Relaxed surfaces of PaV26 (Im-3m)

Miller indices refer to the conventional cell with roughly a = 9.1 Å. A slab's termination, or an adsorbate's site, needn't be the most stable one. Unless it was free, the lattice is the bulk crystal's, which may come from another functional.

A (110) slab (2 Pa and 52 V atoms, net moment 2.1 μB), relaxed in r2SCAN with the first 18 atoms held:
54
Lattice="7.8072 0 0 -2.7192 7.503 0 0 0 26.0982" pbc="T T F"
V 0.814 1.191 11.992
V 3.471 1.195 11.992
V 6.057 1.268 11.992
V -0.133 3.732 11.992
Pa 2.544 3.751 11.992
V 5.221 3.771 11.992
V -0.969 6.235 11.992
V 1.617 6.308 11.992
V 4.274 6.312 11.992
V 0 0 14.118
V 2.592 0.013 14.119
V -0.9 2.503 14.107
V 5.988 5 14.107
V 2.496 7.49 14.119
V 1.662 2.481 14.177
V 4.338 2.468 14.156
V 0.75 5.035 14.156
V 3.426 5.022 14.177
V 0.831 1.188 7.842
V 2.56 3.731 7.84
V 5.144 3.742 7.801
V -0.108 3.775 7.841
V 1.577 6.279 7.832
V 4.231 6.269 7.848
V 3.524 1.171 7.862
V 6.033 1.291 7.852
V -0.941 6.225 7.877
V 1.661 2.46 9.779
V 4.345 2.472 9.825
V 0.74 5.024 9.83
V 3.427 5.027 9.826
V 6.881 2.49 9.851
V 5.988 5.006 9.856
V -0.125 7.495 9.86
V 2.492 7.486 9.853
V 5.085 7.498 9.862
V 0.87 1.251 16.19
V 3.46 1.25 16.223
V 6.053 1.255 16.196
V -0.047 3.75 16.216
V 2.546 3.752 16.241
V 5.138 3.754 16.218
V -0.961 6.25 16.197
V 1.631 6.256 16.223
V 4.22 6.254 16.194
V 2.671 0.008 18.227
V 1.656 2.516 18.249
V 6.848 2.508 18.195
V -1.761 5.002 18.197
V 3.44 4.99 18.248
V 2.424 7.498 18.225
V 4.271 2.511 18.267
V 0.821 4.996 18.267
Pa 0.008 0.004 18.682

A (100) slab (3 Pa and 78 V atoms, net moment 0.2 μB), relaxed in r2SCAN with the first 27 atoms held:
81
Lattice="9.0654 0 0 -0.1509 9.0642 0 0 0 27.6696" pbc="T T F"
V 4.437 1.516 12.295
V 1.416 1.59 12.299
V 7.449 1.59 12.316
V 1.291 4.61 12.302
Pa 4.382 4.606 12.299
V 7.472 4.603 12.295
V 1.315 7.623 12.281
V 7.348 7.622 12.299
V 4.327 7.696 12.302
V 8.97 0.094 13.74
V 2.916 0.116 13.814
V 5.948 0.099 13.814
V 2.835 3.061 13.845
V 8.915 3.115 13.814
V 8.847 6.146 13.814
V 2.786 6.176 13.843
V 5.901 6.178 13.845
V 5.928 3.085 13.868
V 4.382 1.64 15.314
V 1.395 1.693 15.284
V 7.368 1.669 15.26
V 1.315 4.639 15.315
V 7.348 4.656 15.314
V 1.294 7.643 15.286
V 7.245 7.641 15.284
V 4.298 7.673 15.315
V 4.327 4.66 15.388
Pa -0.11 9.024 7.676
V 2.886 3.096 7.815
V 2.879 6.085 7.829
V 5.867 6.127 7.815
V 3.136 0.018 7.87
V 5.941 0.032 7.92
V 6.039 2.976 7.863
V 8.982 3.123 7.92
V 8.949 5.928 7.87
V 4.414 4.575 9.177
V 1.488 1.564 9.292
V 4.463 1.57 9.268
V 7.482 1.558 9.319
V 1.399 4.563 9.276
V 7.419 4.576 9.268
V 1.369 7.57 9.318
V 4.376 7.589 9.276
V 7.375 7.55 9.292
V 2.861 3.036 10.714
V 5.962 3.052 10.729
V 2.827 6.135 10.702
V 5.926 6.153 10.714
V 5.997 0.048 10.785
V 2.971 0.058 10.771
V 9.011 0.053 10.805
V 8.966 3.067 10.785
V 8.906 6.093 10.771
Pa 8.949 0.115 16.747
V 2.953 0.142 16.844
V 5.843 0.148 16.839
V 8.864 3.219 16.839
V 8.822 6.11 16.844
V 2.794 6.168 16.847
V 2.845 3.154 16.86
V 5.852 3.161 16.854
V 5.808 6.167 16.86
V 7.368 1.67 18.35
V 1.305 4.666 18.344
V 4.33 4.658 18.35
V 4.271 7.682 18.344
V 1.379 1.687 18.375
V 4.361 1.664 18.359
V 7.323 4.676 18.359
V 1.258 7.679 18.356
V 7.25 7.657 18.375
V 2.931 0.082 19.723
V 5.874 0.145 19.729
V 5.916 3.098 19.718
V 2.767 3.197 19.721
V 8.867 3.188 19.729
V 8.882 6.133 19.723
V 2.771 6.191 19.701
V 5.764 6.244 19.721
V 8.822 0.239 19.851

A (211) slab (3 Pa and 78 V atoms, net moment 3.4 μB), relaxed in r2SCAN with the first 36 atoms held:
81
Lattice="7.8072 0 0 -0.1752 12.9256 0 0 0 26.5829" pbc="T T F"
V 4.337 2.086 11.417
V 6.994 2.089 11.415
V 6.907 6.346 11.44
V 4.206 10.604 11.396
V 6.882 10.603 11.421
V 1.644 10.658 11.446
V 1.75 2.022 11.453
V 4.338 6.34 11.5
V 1.662 6.361 11.512
V 0 4.172 12.681
V 2.592 4.184 12.676
V 5.215 4.161 12.688
V -0.048 8.461 12.673
V 2.544 8.473 12.668
V 5.136 8.484 12.66
V -0.042 12.802 12.665
V 2.411 12.768 12.684
Pa 5.088 12.785 12.674
V 0.882 6.284 13.836
V 6.013 6.305 13.848
V 0.9 1.987 13.902
V 3.469 2.042 13.928
V 3.444 6.299 13.909
V 0.794 10.623 13.895
V 3.358 10.556 13.934
V 6.015 10.559 13.932
V 6.145 2.041 13.953
V 1.794 4.07 15.111
V 4.363 4.125 15.136
V 6.925 4.071 15.086
V 4.294 8.414 15.143
V 1.73 8.482 15.105
V 6.881 8.479 15.107
V 1.644 12.739 15.13
V 6.882 12.732 15.19
V 4.206 12.754 15.202
V 7.008 0.015 7.91
V 4.168 12.916 7.933
V 1.725 0.007 7.962
Pa 2.214 6.372 8.769
V 2.546 2.146 9.038
V 5.185 2.11 9.013
V -0.093 10.711 9.023
V 0.017 2.117 9.066
V -0.033 6.344 9.131
V 5.1 10.689 9.064
V 2.456 10.758 9.061
V 5.114 6.441 9.166
V 0.79 8.577 10.238
V 0.754 12.835 10.226
V 5.993 12.824 10.152
V 3.307 12.851 10.197
V 0.87 4.161 10.298
V 3.481 4.165 10.292
V 6.05 4.225 10.282
V 3.44 8.516 10.282
V 6.038 8.518 10.302
V 5.096 6.241 16.313
V 2.576 10.586 16.341
V 0.056 1.914 16.364
V 2.687 1.922 16.354
V 5.257 1.931 16.371
V 2.667 6.301 16.358
V -0.049 10.587 16.386
V 5.149 10.594 16.362
Pa -0.033 6.267 16.655
V 0.977 3.952 17.501
V 3.538 4.002 17.523
V 6.08 3.974 17.531
V 3.478 8.458 17.526
V 5.99 8.505 17.51
V 0.8 12.706 17.454
V 3.407 12.673 17.499
V 6.018 12.684 17.531
V 0.928 8.508 17.56
V 1.793 10.648 18.619
V 1.914 1.787 18.659
V 4.516 1.793 18.662
V 7.069 1.804 18.676
V 4.403 10.612 18.688
V 6.941 10.603 18.705
